Relaxed surfaces of PtSbSe (P213)

Miller indices refer to the conventional cell with roughly a = 6.3 Å. A slab's termination, or an adsorbate's site, needn't be the most stable one. Unless it was free, the lattice is the bulk crystal's, which may come from another functional.

A (100) slab (8 Pt, 8 Sb and 8 Se atoms), relaxed in r2SCAN+rVV10:
24
Lattice="6.3613 0 0 0 6.3613 0 0 0 25.4026" pbc="T T F"
Sb 0.787 5.381 7.076
Se 2.312 2.259 7.222
Pt 3.09 6.27 8.035
Pt 0.042 3.056 8.05
Sb 3.936 3.865 8.549
Se 5.609 0.655 8.551
Sb 2.394 0.883 10.358
Se 0.806 4.106 10.415
Pt 3.173 3.315 11.112
Pt 0.012 0.116 11.168
Sb 5.594 2.533 11.841
Se 3.954 5.727 11.91
Se 2.408 2.546 13.493
Sb 0.767 5.714 13.561
Pt 6.35 3.297 14.234
Pt 3.189 0.135 14.291
Se 5.555 0.925 14.988
Sb 3.967 4.064 15.044
Sb 2.425 0.685 16.853
Se 0.752 3.835 16.852
Pt 3.272 3.089 17.367
Pt 6.319 6.236 17.352
Se 4.05 5.439 18.181
Sb 5.574 2.201 18.327
